Relaxed structures: Im-3m Nb(110) on P63/mmc BN(0001)

8 cells of Nb(110) on 11 of BN(0001), with [001] along [5-4-10]; the film is strained by +1.8% and −4.5% in the plane and +2.4% along its normal. The learned potential PET-MAD placed the film on the substrate, for up to three pairs of terminations. DFT then relaxed up to 6 Å on each side of the interface, with the rest of the substrate held and the rest of the film rigid, and the same atoms of each slab alone.

The strained slab of Im-3m Nb(110) alone (Nb40), relaxed in r2SCAN+rVV10:
40
Lattice="-1.2511 6.5011 0 -8.758 -2.1671 0 0 0 22.4" pbc="T T F"
Nb -6.03 -0.079 6.535
Nb -8.533 1.005 6.535
Nb -1.651 1.005 6.535
Nb -4.154 2.088 6.535
Nb -6.656 3.172 6.535
Nb -9.158 4.255 6.535
Nb -2.277 4.255 6.535
Nb -4.779 5.339 6.535
Nb -8.22 -0.618 8.808
Nb -3.841 0.465 8.808
Nb -6.344 1.549 8.808
Nb -8.846 2.632 8.808
Nb -1.965 2.632 8.808
Nb -4.467 3.716 8.808
Nb -6.969 4.799 8.808
Nb -2.59 5.883 8.808
Nb -6.031 -0.076 11.198
Nb -8.533 1.007 11.198
Nb -1.652 1.007 11.198
Nb -4.154 2.091 11.198
Nb -6.657 3.174 11.198
Nb -9.159 4.258 11.198
Nb -2.278 4.258 11.198
Nb -4.78 5.341 11.198
Nb -8.22 -0.619 13.591
Nb -3.841 0.465 13.591
Nb -6.343 1.548 13.591
Nb -8.845 2.632 13.591
Nb -1.964 2.632 13.591
Nb -4.466 3.715 13.591
Nb -6.969 4.799 13.591
Nb -2.59 5.882 13.591
Nb -6.03 -0.08 15.864
Nb -8.532 1.004 15.864
Nb -1.651 1.004 15.864
Nb -4.153 2.087 15.864
Nb -6.655 3.171 15.864
Nb -9.158 4.254 15.864
Nb -2.276 4.254 15.864
Nb -4.779 5.338 15.864
